Relaxed structures: Pnma MoO3(100) on P-4m2 InGaP2(100) [zincblende (110)]

3 cells of MoO3(100) on 2 of InGaP2(100), with [001] along [010]; the film is strained by +3.2% and +2.1% in the plane and −2.3% along its normal. The learned potential PET-MAD placed the film on the substrate, for up to three pairs of terminations. DFT then relaxed up to 6 Å on each side of the interface, with the rest of the substrate held and the rest of the film rigid, and the same atoms of each slab alone.

The strained slab of Pnma MoO3(100) alone (18 Mo and 54 O atoms), relaxed in r2SCAN+rVV10:
72
Lattice="3.9847 0 0 0 11.4185 0 0 0 33.6" pbc="T T F"
O 0.013 3.151 7.208
O 0.014 6.99 7.209
O 3.974 10.779 7.228
Mo 3.785 3.164 8.861
Mo 3.784 6.976 8.861
Mo 3.757 10.779 8.88
O 2.054 3.166 9.035
O 2.054 6.974 9.035
O 2.029 10.78 9.052
O 0.079 5.073 9.333
O 0.074 1.265 9.356
O 0.074 8.88 9.358
O 0.14 3.161 11.136
O 0.141 6.966 11.134
O 0.138 10.773 11.139
O 2.151 1.257 11.443
O 2.15 8.869 11.444
O 2.154 5.067 11.454
Mo 0.426 1.246 11.618
Mo 3.885 5.05 11.625
Mo 0.426 8.854 11.618
O 0.177 1.254 13.272
O 0.177 5.06 13.272
O 0.177 8.866 13.272
O 2.167 3.156 13.846
O 2.167 6.962 13.846
O 2.167 10.768 13.846
Mo 2.374 3.159 15.509
Mo 2.374 6.965 15.509
Mo 2.374 10.772 15.509
O 0.114 3.211 15.695
O 0.114 7.018 15.695
O 0.114 10.824 15.695
O 2.077 1.281 15.991
O 2.077 5.087 15.991
O 2.077 8.893 15.991
O 2.012 3.177 17.772
O 2.012 6.983 17.772
O 2.012 10.789 17.772
O 3.974 1.25 18.073
O 3.974 5.056 18.073
O 3.974 8.863 18.073
Mo 1.714 1.282 18.255
Mo 1.714 5.088 18.255
Mo 1.714 8.895 18.255
O 1.922 1.286 19.918
O 1.922 5.093 19.918
O 1.922 8.899 19.918
O 3.914 3.191 20.497
O 3.914 6.997 20.497
O 3.914 10.803 20.497
Mo 3.703 3.193 22.157
Mo 3.703 6.999 22.157
Mo 3.703 10.805 22.157
O 1.979 3.188 22.342
O 1.979 6.994 22.342
O 1.979 10.8 22.342
O 0.009 1.285 22.633
O 0.009 5.091 22.633
O 0.009 8.897 22.633
O 0.08 3.187 24.418
O 0.08 6.993 24.418
O 0.08 10.8 24.418
O 2.107 1.282 24.732
O 2.107 5.088 24.732
O 2.107 8.894 24.732
Mo 0.377 1.277 24.904
Mo 0.377 5.083 24.904
Mo 0.377 8.889 24.904
O 0.152 1.284 26.555
O 0.152 5.09 26.555
O 0.152 8.896 26.555

The interface (12 Ga, 12 In, 18 Mo, 54 O and 24 P atoms), relaxed in r2SCAN+rVV10:
120
Lattice="3.9847 0 0 0 11.4185 0 0 0 57.6" pbc="T T F"
P 1.987 3.951 7.288
P 1.987 9.66 7.288
In 3.978 5.305 7.855
In 3.978 11.014 7.855
P 0.001 1.534 9.428
Ga 1.994 2.845 9.398
P 0.001 7.243 9.428
Ga 1.994 8.554 9.398
P 1.992 4.134 11.428
P 1.992 9.843 11.428
In 0.001 5.697 11.46
In 0.001 11.406 11.46
P 0 1.548 13.429
Ga 1.992 2.855 13.429
P 0 7.257 13.429
Ga 1.992 8.564 13.429
In 0 0 15.421
P 1.992 4.161 15.421
In 0 5.709 15.421
P 1.992 9.87 15.421
P 0 1.548 17.414
Ga 1.992 2.855 17.414
P 0 7.257 17.414
Ga 1.992 8.564 17.414
In 0 0 19.406
P 1.992 4.161 19.406
In 0 5.709 19.406
P 1.992 9.87 19.406
P 0 1.548 21.398
Ga 1.992 2.855 21.398
P 0 7.257 21.398
Ga 1.992 8.564 21.398
In 0 0 23.391
P 1.992 4.161 23.391
In 0 5.709 23.391
P 1.992 9.87 23.391
Ga 1.988 2.774 25.335
P 3.981 1.468 25.437
P 3.982 7.321 25.353
Ga 1.989 8.637 25.422
P 1.984 4.211 27.184
In 3.976 5.729 27.318
P 1.987 9.891 27.475
In 3.979 0.066 27.624
Ga 1.985 8.106 29.068
Ga 1.982 2.954 29.158
P 3.97 1.784 29.509
P 3.976 6.911 29.486
O 1.997 4.171 30.816
O 1.982 0.228 31.007
O 2.017 8.633 31.023
Mo 1.782 4.338 32.537
Mo 1.772 0.517 32.645
O 0.05 4.342 32.653
Mo 1.792 8.186 32.672
O 0.025 0.567 32.8
O 0.049 8.134 32.778
O 2.037 6.236 32.937
O 2.037 2.458 33.047
O 2.01 10.07 33.232
O 2.137 4.368 34.757
O 2.157 8.124 34.813
O 2.169 0.565 34.887
O 0.171 2.493 35.144
O 0.168 6.23 35.133
O 0.198 10.047 35.187
Mo 2.424 2.46 35.325
Mo 2.421 6.236 35.324
Mo 2.461 10.079 35.335
O 2.212 2.446 36.984
O 2.212 6.252 36.984
O 2.212 10.059 36.984
O 0.217 0.542 37.558
O 0.217 4.349 37.558
O 0.217 8.155 37.558
Mo 0.424 0.546 39.221
Mo 0.424 4.352 39.221
Mo 0.424 8.158 39.221
O 2.148 0.598 39.407
O 2.148 4.404 39.407
O 2.148 8.21 39.407
O 0.127 2.473 39.703
O 0.127 6.279 39.703
O 0.127 10.086 39.703
O 0.062 0.563 41.483
O 0.062 4.369 41.483
O 0.062 8.175 41.483
O 2.025 2.443 41.784
O 2.025 6.249 41.784
O 2.025 10.055 41.784
Mo 3.749 2.475 41.967
Mo 3.749 6.281 41.967
Mo 3.749 10.087 41.967
O 3.957 2.479 43.63
O 3.957 6.285 43.63
O 3.957 10.091 43.63
O 1.965 0.577 44.209
O 1.965 4.383 44.209
O 1.965 8.19 44.209
Mo 1.753 0.579 45.868
Mo 1.753 4.386 45.868
Mo 1.753 8.192 45.868
O 0.029 0.575 46.054
O 0.029 4.381 46.054
O 0.029 8.187 46.054
O 2.044 2.477 46.345
O 2.044 6.284 46.345
O 2.044 10.09 46.345
O 2.115 0.574 48.13
O 2.115 4.38 48.13
O 2.115 8.186 48.13
O 0.157 2.474 48.444
O 0.157 6.281 48.444
O 0.157 10.087 48.444
Mo 2.412 2.47 48.616
Mo 2.412 6.276 48.616
Mo 2.412 10.082 48.616
O 2.187 2.476 50.267
O 2.187 6.283 50.267
O 2.187 10.089 50.267
